Relaxed structures from a DFT study of AlEt3 adsorbed on β-Si3N4(0001) with 6.0 OH and 6.0 NH per nm²

They can include metastable forms and reference structures, such as a clean host or a free molecule. Learned potentials proposed many of the starting structures, and made any amorphous part.

A slab (AlC6H51N60O9Si45), relaxed in r2SCAN+rVV10 with the first 60 atoms held:
172
Lattice="13.1581 0 0 -6.5791 11.3953 0 0 0 29" pbc="T T F"
H 10.907 0.976 5
H 6.859 1.361 5
H 1.971 1.461 5
H 4.328 4.775 5
H 0.28 5.159 5
H 8.55 5.26 5
H -2.251 8.573 5
H 6.859 8.957 5
H 1.971 9.058 5
H 4.546 1.866 5.36
H -0.657 2.727 5.36
H 9.268 3.005 5.359
H -2.033 5.664 5.36
H 5.922 6.525 5.36
H 2.689 6.803 5.359
H 4.546 9.463 5.36
H -0.657 10.323 5.36
H -3.89 10.602 5.359
N 8.772 0 6.197
Si 10.487 0.212 6.197
Si 7.731 1.379 6.197
Si 1.52 2.207 6.197
N -0.203 2.392 6.197
N 4.609 2.426 6.197
N 8.752 2.779 6.197
N 2.193 3.798 6.197
Si 3.908 4.011 6.197
Si 1.152 5.177 6.197
Si 8.099 6.006 6.197
N -1.97 6.225 6.197
N 6.376 6.191 6.197
N 2.173 6.577 6.197
N -4.386 7.597 6.197
Si -2.672 7.809 6.197
Si 7.731 8.975 6.197
Si 1.52 9.804 6.197
N -0.203 9.989 6.197
N 4.609 10.023 6.197
N -4.406 10.375 6.197
N 4.386 0 7.649
N 10.985 1.02 7.649
N 1.97 1.372 7.649
N 6.782 1.406 7.649
Si 5.059 1.591 7.649
Si -1.152 2.42 7.649
Si 9.251 3.586 7.649
N -2.193 3.799 7.649
N 4.406 4.818 7.649
N 0.203 5.205 7.649
N 8.549 5.171 7.649
Si -1.52 5.389 7.649
Si 5.427 6.218 7.649
Si 2.672 7.384 7.649
N 4.386 7.597 7.649
N -2.173 8.617 7.649
N 1.97 8.969 7.649
N 6.782 9.003 7.649
Si 5.059 9.188 7.649
Si -1.152 10.017 7.649
Si -3.908 11.183 7.649
Si 10.486 0.204 9.099
Si 7.74 1.391 9.095
Si 1.51 2.212 9.097
N -0.218 2.39 9.099
N 4.619 2.412 9.098
N 8.763 2.793 9.1
N 2.194 3.801 9.113
Si 3.913 3.997 9.099
Si 1.159 5.188 9.101
Si 8.083 6.007 9.101
N -1.967 6.203 9.102
N 6.358 6.2 9.102
N 2.187 6.588 9.099
N -4.388 7.599 9.128
Si -2.663 7.791 9.099
Si 7.741 8.99 9.095
Si 1.504 9.804 9.096
N -0.221 9.987 9.099
N 4.611 10.009 9.103
N -4.393 10.389 9.099
N 2.19 11.394 9.112
N 1.98 1.388 10.537
N 6.803 1.425 10.545
N -2.166 8.586 10.55
N 1.948 8.969 10.546
N 10.978 0.999 10.554
Si 5.083 1.587 10.56
Si -1.155 2.399 10.569
Si 9.247 3.605 10.565
N 4.419 4.792 10.55
N 0.221 5.224 10.552
N 8.523 5.179 10.555
Si -1.498 5.376 10.568
Si 5.413 6.201 10.566
Si 2.659 7.392 10.568
N 6.796 9.035 10.553
Si 5.07 9.182 10.559
Si -1.167 9.996 10.56
Si -3.902 11.212 10.554
N 10.965 3.791 10.659
N 4.383 7.598 10.667
N -2.184 11.393 10.653
N -0.133 2.381 11.926
Si 10.468 0.234 12.017
Si 7.734 1.351 12.008
Si 1.548 2.214 12.011
N 4.584 2.438 11.969
N 8.754 2.73 11.968
Si 3.9 4.012 12.017
Si 1.147 5.139 12.027
Si 8.114 6.016 12.024
N -2.02 6.237 11.965
N 6.417 6.223 11.962
N 2.173 6.523 11.968
Si -2.678 7.815 12.023
Si 7.762 8.969 11.987
Si 1.525 9.807 12.006
N -0.173 10.009 11.967
N 4.585 10.035 12.007
N -4.379 10.333 11.954
N 2.206 3.794 12.129
N 2.192 11.38 12.111
N -4.388 7.604 12.179
H 4.118 1.82 12.634
H 9.51 2.666 12.649
H 4.024 9.419 12.603
H -3.624 10.27 12.636
H -0.475 10.723 12.63
H -2.436 5.615 12.656
H 2.928 6.454 12.652
H 6.05 6.833 12.689
H -0.601 2.639 12.786
H 5.893 9.606 12.952
H -1.285 8.99 13.229
H 1.83 0.478 13.348
O 10.916 1.166 13.278
O 6.765 1.297 13.32
O 2.082 1.411 13.33
H 6.038 1.937 13.263
H 8.421 4.24 13.267
O 4.333 4.847 13.344
O 8.623 5.187 13.332
H -0.502 5.785 13.326
H 1.882 8.054 13.297
O -2.202 8.683 13.314
O 2.063 9.007 13.32
O 6.697 9.073 13.262
O 0.202 5.124 13.351
H 5.261 5.103 13.397
H 4.303 7.645 14.016
H 11.205 0.724 14.093
H 12.727 0.145 15.035
H -3.895 9.735 14.972
H 4.686 10.515 14.995
H 6.323 6.511 15.116
H -3.849 7.172 15.139
C 4.35 7.442 15.096
Al 6.777 9.053 15.238
H 3.776 6.526 15.262
C 5.649 10.68 15.509
C 5.803 7.363 15.583
H 3.811 8.263 15.575
C -4.476 9.187 15.727
C -3.796 7.838 16.004
H -2.739 7.943 16.267
H -4.406 9.818 16.624
H 5.81 7.123 16.653
H 8.872 7.315 16.829
C 5.375 10.994 16.986
H 11.326 0.481 17.14
H 4.873 10.156 17.478
H 6.308 11.166 17.528

A slab (AlC6H51N60O9Si45), relaxed in r2SCAN+rVV10 with the first 60 atoms held:
172
Lattice="13.1581 0 0 -6.5791 11.3953 0 0 0 29" pbc="T T F"
H 10.907 0.976 5
H 6.859 1.361 5
H 1.971 1.461 5
H 4.328 4.775 5
H 0.28 5.159 5
H 8.55 5.26 5
H -2.251 8.573 5
H 6.859 8.957 5
H 1.971 9.058 5
H 4.546 1.866 5.36
H -0.657 2.727 5.36
H 9.268 3.005 5.359
H -2.033 5.664 5.36
H 5.922 6.525 5.36
H 2.689 6.803 5.359
H 4.546 9.463 5.36
H -0.657 10.323 5.36
H -3.89 10.602 5.359
N 8.772 0 6.197
Si 10.487 0.212 6.197
Si 7.731 1.379 6.197
Si 1.52 2.207 6.197
N -0.203 2.392 6.197
N 4.609 2.426 6.197
N 8.752 2.779 6.197
N 2.193 3.798 6.197
Si 3.908 4.011 6.197
Si 1.152 5.177 6.197
Si 8.099 6.006 6.197
N -1.97 6.225 6.197
N 6.376 6.191 6.197
N 2.173 6.577 6.197
N -4.386 7.597 6.197
Si -2.672 7.809 6.197
Si 7.731 8.975 6.197
Si 1.52 9.804 6.197
N -0.203 9.989 6.197
N 4.609 10.023 6.197
N -4.406 10.375 6.197
N 4.386 0 7.649
N 10.985 1.02 7.649
N 1.97 1.372 7.649
N 6.782 1.406 7.649
Si 5.059 1.591 7.649
Si -1.152 2.42 7.649
Si 9.251 3.586 7.649
N -2.193 3.799 7.649
N 4.406 4.818 7.649
N 0.203 5.205 7.649
N 8.549 5.171 7.649
Si -1.52 5.389 7.649
Si 5.427 6.218 7.649
Si 2.672 7.384 7.649
N 4.386 7.597 7.649
N -2.173 8.617 7.649
N 1.97 8.969 7.649
N 6.782 9.003 7.649
Si 5.059 9.188 7.649
Si -1.152 10.017 7.649
Si -3.908 11.183 7.649
N 8.77 0.002 9.128
Si 10.494 0.195 9.099
Si 7.74 1.393 9.097
Si 1.505 2.209 9.096
N -0.22 2.392 9.099
N 4.613 2.41 9.105
N 8.766 2.79 9.098
N 2.192 3.798 9.109
Si 3.91 4 9.099
Si 1.163 5.19 9.095
Si 8.085 6.01 9.095
N -1.964 6.21 9.097
N 6.358 6.189 9.102
N 2.187 6.592 9.101
N -4.387 7.598 9.112
Si -2.667 7.797 9.098
Si 7.739 8.987 9.1
Si 1.505 9.806 9.1
N -0.221 9.999 9.102
N 4.611 10.001 9.102
N -4.392 10.388 9.1
N 10.993 0.991 10.549
N 1.949 1.376 10.546
N 0.222 5.225 10.541
N 8.543 5.178 10.536
N -2.164 8.595 10.547
N 6.799 9.023 10.55
N 6.798 1.439 10.559
Si 5.071 1.588 10.566
Si -1.166 2.401 10.56
Si 9.255 3.612 10.554
N 4.408 4.791 10.552
Si -1.496 5.386 10.557
Si 5.424 6.193 10.575
Si 2.669 7.403 10.567
N 1.949 8.979 10.553
Si 5.08 9.176 10.568
Si -1.166 10.002 10.567
Si -3.919 11.195 10.569
N 4.384 0.004 10.671
N -2.185 3.798 10.652
N 4.39 7.588 10.669
Si 10.48 0.22 12.023
Si 7.761 1.37 11.996
Si 1.528 2.217 12.006
N -0.172 2.415 11.966
N 4.592 2.447 12.01
N 8.782 2.735 11.959
Si 3.887 4.033 12.021
Si 1.152 5.153 12.006
Si 8.134 6.014 12.006
N -1.995 6.241 11.963
N 6.44 6.172 11.952
N 2.171 6.533 11.969
Si -2.68 7.811 12.011
Si 7.729 8.945 12.02
Si 1.536 9.814 12.022
N -0.16 10.017 11.959
N 4.562 10.038 11.967
N -4.41 10.329 11.971
N 2.191 3.792 12.1
N -4.377 7.596 12.118
N 8.772 0.006 12.178
H 4.045 1.835 12.625
H 9.549 2.653 12.627
H -0.473 3.13 12.629
H -2.464 5.625 12.628
H 2.928 6.462 12.648
H 6.046 6.69 12.732
H 4.132 9.417 12.651
H -3.657 10.261 12.657
H -0.535 10.603 12.701
H 5.91 2.01 12.996
H 11.873 1.402 13.224
H 1.88 0.472 13.312
O 10.957 1.094 13.31
O 2.067 1.422 13.322
O 6.709 1.47 13.283
H 8.503 4.274 13.313
O 4.241 4.937 13.326
O 0.18 5.094 13.315
O 8.722 5.216 13.305
H -0.546 5.735 13.261
H 1.848 8.038 13.267
O -2.264 8.638 13.346
O 6.771 8.9 13.337
O 2.051 8.985 13.328
H 6.067 9.563 13.319
H -1.337 8.88 13.447
H 5.08 4.835 13.789
H 4.247 0.014 14.007
H 6.668 4.379 14.493
H 9.246 2.017 15.021
H -0.305 10.141 14.95
H 2.782 10.849 15.084
C -2.251 11.138 15.071
H 4.691 2.856 15.155
H -2.858 10.24 15.212
Al 6.769 1.292 15.274
C 6.331 4.222 15.528
C -0.783 10.974 15.489
H 3.85 0.559 15.617
C 5.641 2.868 15.71
C 8.679 1.424 15.752
H 5.709 5.083 15.807
C 9.395 0.084 15.976
H 7.247 4.298 16.119
H 10.448 0.205 16.248
H -0.745 10.661 16.54
H 8.737 2.018 16.675
H 5.329 2.771 16.759
H 2.337 10.908 16.776

A slab (AlC6H51N60O9Si45), relaxed in r2SCAN+rVV10 with the first 60 atoms held:
172
Lattice="13.1581 0 0 -6.5791 11.3953 0 0 0 29" pbc="T T F"
H 10.907 0.976 5
H 6.859 1.361 5
H 1.971 1.461 5
H 4.328 4.775 5
H 0.28 5.159 5
H 8.55 5.26 5
H -2.251 8.573 5
H 6.859 8.957 5
H 1.971 9.058 5
H 4.546 1.866 5.36
H -0.657 2.727 5.36
H 9.268 3.005 5.359
H -2.033 5.664 5.36
H 5.922 6.525 5.36
H 2.689 6.803 5.359
H 4.546 9.463 5.36
H -0.657 10.323 5.36
H -3.89 10.602 5.359
N 8.772 0 6.197
Si 10.487 0.212 6.197
Si 7.731 1.379 6.197
Si 1.52 2.207 6.197
N -0.203 2.392 6.197
N 4.609 2.426 6.197
N 8.752 2.779 6.197
N 2.193 3.798 6.197
Si 3.908 4.011 6.197
Si 1.152 5.177 6.197
Si 8.099 6.006 6.197
N -1.97 6.225 6.197
N 6.376 6.191 6.197
N 2.173 6.577 6.197
N -4.386 7.597 6.197
Si -2.672 7.809 6.197
Si 7.731 8.975 6.197
Si 1.52 9.804 6.197
N -0.203 9.989 6.197
N 4.609 10.023 6.197
N -4.406 10.375 6.197
N 4.386 0 7.649
N 10.985 1.02 7.649
N 1.97 1.372 7.649
N 6.782 1.406 7.649
Si 5.059 1.591 7.649
Si -1.152 2.42 7.649
Si 9.251 3.586 7.649
N -2.193 3.799 7.649
N 4.406 4.818 7.649
N 0.203 5.205 7.649
N 8.549 5.171 7.649
Si -1.52 5.389 7.649
Si 5.427 6.218 7.649
Si 2.672 7.384 7.649
N 4.386 7.597 7.649
N -2.173 8.617 7.649
N 1.97 8.969 7.649
N 6.782 9.003 7.649
Si 5.059 9.188 7.649
Si -1.152 10.017 7.649
Si -3.908 11.183 7.649
N 8.77 -0.001 9.109
Si 10.488 0.202 9.096
Si 7.74 1.389 9.098
Si 1.501 2.209 9.095
N -0.222 2.398 9.098
N 4.611 2.407 9.102
N 8.76 2.795 9.101
N 2.192 3.796 9.127
Si 3.913 3.997 9.099
Si 1.162 5.192 9.1
Si 8.084 6.008 9.096
N -1.96 6.21 9.101
N 6.359 6.193 9.099
N 2.19 6.589 9.101
N -4.382 7.595 9.113
Si -2.663 7.796 9.096
Si 7.739 8.979 9.099
Si 1.507 9.805 9.1
N -0.22 9.996 9.098
N 4.619 10.012 9.099
N -4.393 10.384 9.103
N 10.964 1.023 10.536
N 6.799 1.425 10.549
N 4.408 4.797 10.55
N 8.524 5.18 10.547
N -2.163 8.6 10.545
N 1.945 8.972 10.548
N 1.937 1.368 10.552
Si 5.083 1.592 10.569
Si -1.179 2.412 10.555
Si 9.238 3.608 10.565
N 0.224 5.225 10.553
Si -1.496 5.389 10.566
Si 5.414 6.207 10.563
Si 2.673 7.408 10.566
N 6.805 9.007 10.554
Si 5.08 9.196 10.568
Si -1.152 10.005 10.566
Si -3.904 11.197 10.557
N 4.389 0 10.668
N -2.199 3.808 10.662
N 4.393 7.601 10.659
N -0.175 2.436 11.949
N 4.591 10.092 11.925
Si 10.467 0.232 12.006
Si 7.731 1.362 12.016
Si 1.515 2.237 11.988
N 4.572 2.459 11.958
N 8.74 2.752 11.979
Si 3.892 4.024 12.019
Si 1.152 5.166 12.025
Si 8.123 6.027 12.009
N -1.996 6.249 11.974
N 6.418 6.219 11.967
N 2.184 6.529 11.965
Si -2.674 7.821 12.008
Si 7.723 8.952 12.016
Si 1.558 9.816 12.021
N -0.155 10.013 11.967
N -4.403 10.351 12.005
N 8.772 0.009 12.11
N -4.37 7.608 12.116
N 2.19 3.793 12.175
H 9.512 2.651 12.64
H -0.504 3.111 12.637
H -2.461 5.632 12.64
H 2.937 6.472 12.65
H 6.096 6.909 12.645
H -3.587 10.174 12.6
H -0.464 10.712 12.642
H 4.305 1.846 12.723
H 4.604 9.56 12.787
H 1.882 0.291 12.925
O 10.876 1.095 13.332
O 1.948 1.252 13.257
O 6.803 1.256 13.348
H 8.468 4.263 13.257
O 4.34 4.9 13.32
O 0.18 5.135 13.332
H 5.262 5.194 13.261
O 8.654 5.213 13.321
H -0.543 5.778 13.271
H 1.832 8.063 13.311
O -2.249 8.707 13.313
O 6.691 8.878 13.277
H -1.33 9.016 13.272
O 2.044 9.006 13.345
H 11.812 1.325 13.391
H 6.225 1.986 13.592
H 6.959 9.307 14.107
H 4.581 0.453 14.529
H -0.54 2.815 14.767
H 4.886 2.996 14.902
H -4.802 10.067 15.049
H 6.796 10.939 15.039
Al 2.195 1.194 15.207
C 4.158 0.98 15.401
H 1.749 3.722 15.364
C -5.373 10.883 15.523
C 4.973 2.246 15.698
C -0.187 2.859 15.803
H 6.037 2.047 15.863
C 1.345 2.84 15.878
H 4.316 0.264 16.22
H -0.627 3.766 16.229
H -0.633 2.006 16.32
H 4.601 2.748 16.594
H 1.65 2.971 16.926
C -5.551 10.561 17.014
H 7.078 9.623 17.201
H -4.583 10.486 17.516
H -6.11 11.352 17.52

A slab (AlC6H51N60O9Si45), relaxed in r2SCAN+rVV10 with the first 60 atoms held:
172
Lattice="13.1581 0 0 -6.5791 11.3953 0 0 0 29" pbc="T T F"
H 10.907 0.976 5
H 6.859 1.361 5
H 1.971 1.461 5
H 4.328 4.775 5
H 0.28 5.159 5
H 8.55 5.26 5
H -2.251 8.573 5
H 6.859 8.957 5
H 1.971 9.058 5
H 4.546 1.866 5.36
H -0.657 2.727 5.36
H 9.268 3.005 5.359
H -2.033 5.664 5.36
H 5.922 6.525 5.36
H 2.689 6.803 5.359
H 4.546 9.463 5.36
H -0.657 10.323 5.36
H -3.89 10.602 5.359
N 8.772 0 6.197
Si 10.487 0.212 6.197
Si 7.731 1.379 6.197
Si 1.52 2.207 6.197
N -0.203 2.392 6.197
N 4.609 2.426 6.197
N 8.752 2.779 6.197
N 2.193 3.798 6.197
Si 3.908 4.011 6.197
Si 1.152 5.177 6.197
Si 8.099 6.006 6.197
N -1.97 6.225 6.197
N 6.376 6.191 6.197
N 2.173 6.577 6.197
N -4.386 7.597 6.197
Si -2.672 7.809 6.197
Si 7.731 8.975 6.197
Si 1.52 9.804 6.197
N -0.203 9.989 6.197
N 4.609 10.023 6.197
N -4.406 10.375 6.197
N 4.386 0 7.649
N 10.985 1.02 7.649
N 1.97 1.372 7.649
N 6.782 1.406 7.649
Si 5.059 1.591 7.649
Si -1.152 2.42 7.649
Si 9.251 3.586 7.649
N -2.193 3.799 7.649
N 4.406 4.818 7.649
N 0.203 5.205 7.649
N 8.549 5.171 7.649
Si -1.52 5.389 7.649
Si 5.427 6.218 7.649
Si 2.672 7.384 7.649
N 4.386 7.597 7.649
N -2.173 8.617 7.649
N 1.97 8.969 7.649
N 6.782 9.003 7.649
Si 5.059 9.188 7.649
Si -1.152 10.017 7.649
Si -3.908 11.183 7.649
N 8.77 -0.001 9.109
Si 10.488 0.202 9.096
Si 7.74 1.389 9.098
Si 1.501 2.209 9.095
N -0.222 2.399 9.098
N 4.611 2.407 9.102
N 8.759 2.795 9.101
N 2.192 3.796 9.127
Si 3.913 3.997 9.099
Si 1.162 5.193 9.1
Si 8.084 6.008 9.096
N -1.96 6.21 9.101
N 6.359 6.193 9.099
N 2.19 6.589 9.101
N -4.382 7.595 9.112
Si -2.663 7.796 9.096
Si 7.739 8.979 9.099
Si 1.507 9.805 9.1
N -0.22 9.996 9.098
N 4.619 10.012 9.099
N -4.393 10.384 9.103
N 10.965 1.023 10.536
N 6.799 1.425 10.55
N 4.408 4.797 10.55
N 8.524 5.18 10.547
N -2.163 8.601 10.545
N 1.945 8.972 10.548
N 1.937 1.368 10.551
Si 5.083 1.592 10.569
Si -1.18 2.412 10.554
Si 9.238 3.608 10.565
N 0.224 5.226 10.553
Si -1.496 5.389 10.566
Si 5.413 6.207 10.563
Si 2.673 7.408 10.566
N 6.805 9.007 10.553
Si 5.08 9.196 10.568
Si -1.152 10.005 10.566
Si -3.905 11.197 10.557
N 4.388 0 10.668
N -2.2 3.808 10.662
N 4.393 7.601 10.658
N -0.175 2.436 11.949
N 4.59 10.092 11.925
Si 10.467 0.232 12.006
Si 7.731 1.362 12.016
Si 1.515 2.238 11.987
N 4.571 2.459 11.959
N 8.74 2.752 11.979
Si 3.892 4.023 12.018
Si 1.152 5.166 12.025
Si 8.123 6.027 12.009
N -1.996 6.249 11.974
N 6.418 6.219 11.967
N 2.185 6.529 11.965
Si -2.675 7.821 12.008
Si 7.722 8.952 12.016
Si 1.558 9.816 12.022
N -0.155 10.013 11.967
N -4.404 10.351 12.006
N 8.772 0.009 12.11
N -4.37 7.608 12.115
N 2.19 3.794 12.174
H 9.512 2.651 12.639
H -0.504 3.113 12.636
H -2.461 5.632 12.64
H 2.937 6.472 12.65
H 6.096 6.908 12.645
H -3.588 10.173 12.6
H -0.464 10.713 12.642
H 4.301 1.845 12.722
H 4.603 9.56 12.787
H 1.882 0.293 12.926
O 10.877 1.095 13.331
O 1.948 1.253 13.257
O 6.802 1.256 13.348
H 8.468 4.263 13.257
O 4.34 4.899 13.321
O 0.18 5.135 13.332
H 5.263 5.193 13.262
O 8.654 5.213 13.321
H -0.544 5.778 13.271
H 1.832 8.063 13.311
O -2.25 8.707 13.313
O 6.69 8.876 13.277
H -1.331 9.017 13.272
O 2.044 9.006 13.345
H 11.812 1.327 13.387
H 6.222 1.985 13.588
H 6.951 9.315 14.104
H 4.571 0.448 14.53
H -0.542 2.827 14.775
H 4.882 2.988 14.906
H 6.782 10.956 15.023
H -4.822 10.073 15.055
Al 2.188 1.197 15.209
C 4.15 0.974 15.404
H 1.756 3.728 15.357
C -5.395 10.894 15.52
C 4.968 2.238 15.702
C -0.182 2.879 15.808
H 6.032 2.036 15.865
C 1.349 2.851 15.876
H 4.305 0.256 16.221
H -0.615 3.793 16.228
H -0.632 2.034 16.336
H 4.597 2.74 16.598
H 1.66 2.985 16.922
C -5.595 10.577 17.009
H 7.022 9.643 17.19
H -4.635 10.493 17.524
H -6.154 11.373 17.507

A slab (H36N60O9Si45), relaxed in r2SCAN+rVV10 with the first 60 atoms held:
150
Lattice="13.1581 0 0 -6.5791 11.3953 0 0 0 25" pbc="T T F"
H 10.907 0.976 5
H 6.859 1.361 5
H 1.971 1.461 5
H 4.328 4.775 5
H 0.28 5.159 5
H 8.55 5.26 5
H -2.251 8.573 5
H 6.859 8.957 5
H 1.971 9.058 5
H 4.546 1.866 5.36
H -0.657 2.727 5.36
H 9.268 3.005 5.359
H -2.033 5.664 5.36
H 5.922 6.525 5.36
H 2.689 6.803 5.359
H 4.546 9.463 5.36
H -0.657 10.323 5.36
H -3.89 10.602 5.359
N 8.772 0 6.197
Si 10.487 0.212 6.197
Si 7.731 1.379 6.197
Si 1.52 2.207 6.197
N -0.203 2.392 6.197
N 4.609 2.426 6.197
N 8.752 2.779 6.197
N 2.193 3.798 6.197
Si 3.908 4.011 6.197
Si 1.152 5.177 6.197
Si 8.099 6.006 6.197
N -1.97 6.225 6.197
N 6.376 6.191 6.197
N 2.173 6.577 6.197
N -4.386 7.597 6.197
Si -2.672 7.809 6.197
Si 7.731 8.975 6.197
Si 1.52 9.804 6.197
N -0.203 9.989 6.197
N 4.609 10.023 6.197
N -4.406 10.375 6.197
N 4.386 0 7.649
N 10.985 1.02 7.649
N 1.97 1.372 7.649
N 6.782 1.406 7.649
Si 5.059 1.591 7.649
Si -1.152 2.42 7.649
Si 9.251 3.586 7.649
N -2.193 3.799 7.649
N 4.406 4.818 7.649
N 0.203 5.205 7.649
N 8.549 5.171 7.649
Si -1.52 5.389 7.649
Si 5.427 6.218 7.649
Si 2.672 7.384 7.649
N 4.386 7.597 7.649
N -2.173 8.617 7.649
N 1.97 8.969 7.649
N 6.782 9.003 7.649
Si 5.059 9.188 7.649
Si -1.152 10.017 7.649
Si -3.908 11.183 7.649
Si 10.488 0.201 9.099
Si 7.738 1.389 9.096
Si 1.51 2.211 9.098
N -0.219 2.391 9.101
N 4.616 2.41 9.099
N 8.762 2.79 9.097
N 2.193 3.801 9.116
Si 3.913 3.998 9.098
Si 1.159 5.189 9.101
Si 8.083 6.009 9.097
N -1.966 6.204 9.102
N 6.358 6.199 9.099
N 2.186 6.589 9.099
N -4.386 7.597 9.12
Si -2.665 7.792 9.098
Si 7.74 8.989 9.098
Si 1.503 9.803 9.098
N -0.222 9.991 9.101
N 4.614 10.009 9.101
N -4.393 10.389 9.1
N 2.19 11.393 9.121
N 1.977 1.389 10.54
N 6.796 1.423 10.546
N 4.42 4.793 10.548
N 8.519 5.174 10.548
N 1.941 8.968 10.549
N 6.798 9.026 10.549
N 10.974 1.004 10.557
Si 5.074 1.586 10.563
Si -1.157 2.403 10.569
Si 9.244 3.605 10.557
N 0.219 5.223 10.552
Si -1.5 5.378 10.567
Si 5.414 6.205 10.563
Si 2.663 7.396 10.565
N -2.164 8.588 10.55
Si 5.079 9.185 10.563
Si -1.168 9.997 10.563
Si -3.912 11.205 10.561
N 10.961 3.793 10.659
N 4.385 7.599 10.665
N -2.19 11.392 10.664
N -0.143 2.376 11.931
Si 10.461 0.221 12.004
Si 7.724 1.355 12.009
Si 1.541 2.215 12.012
N 4.578 2.445 11.974
N 8.748 2.732 11.961
Si 3.894 4.021 12.017
Si 1.143 5.142 12.027
Si 8.115 6.016 12.015
N -2.014 6.24 11.968
N 6.412 6.221 11.968
N 2.175 6.523 11.966
Si -2.69 7.815 12.017
Si 7.733 8.958 12.015
Si 1.528 9.803 12.013
N -0.173 10.007 11.972
N 4.564 10.043 11.974
N -4.402 10.331 11.963
N 2.201 3.796 12.141
N 8.77 7.597 12.146
N 2.183 11.386 12.147
H 4.1 1.826 12.63
H 9.524 2.659 12.616
H -2.454 5.617 12.645
H 2.946 6.429 12.629
H 6.107 6.934 12.631
H 4.086 9.414 12.619
H -3.64 10.256 12.637
H -0.478 10.719 12.634
H -0.607 2.619 12.798
H 6.023 1.953 13.247
H 8.427 4.234 13.237
H 5.271 5.202 13.243
H 1.882 8.028 13.246
H 6.024 9.568 13.228
H 1.837 0.458 13.285
O 10.936 1.125 13.301
O 6.757 1.321 13.324
O 2.072 1.397 13.324
O 4.355 4.89 13.32
O 0.193 5.142 13.348
O 8.629 5.18 13.32
H -0.53 5.782 13.283
O -2.235 8.681 13.323
O 6.747 8.926 13.317
H -1.316 8.987 13.253
O 2.062 8.981 13.32
H 10.505 0.88 14.126

The free adsorbate (AlC6H15), relaxed in r2SCAN+rVV10:
22
AlC6H15
Al 0.269 0.188 -0.262
C -1.389 2.172 1.036
C -0.758 1.86 -0.336
H -1.99 3.085 1.019
H -2.048 1.366 1.372
H -0.629 2.308 1.81
H -0.13 2.702 -0.646
H -1.555 1.788 -1.085
C 2.911 -1.148 0.073
C 2.221 0.216 -0.052
H 2.74 -1.766 -0.811
H 3.993 -1.061 0.201
H 2.53 -1.714 0.927
H 2.456 0.837 0.823
H 2.65 0.778 -0.893
C -2.175 -1.482 -0.602
C -0.68 -1.532 -0.266
H -2.722 -0.832 0.086
H -2.348 -1.087 -1.606
H -2.648 -2.467 -0.559
H -0.162 -2.218 -0.949
H -0.536 -1.992 0.722
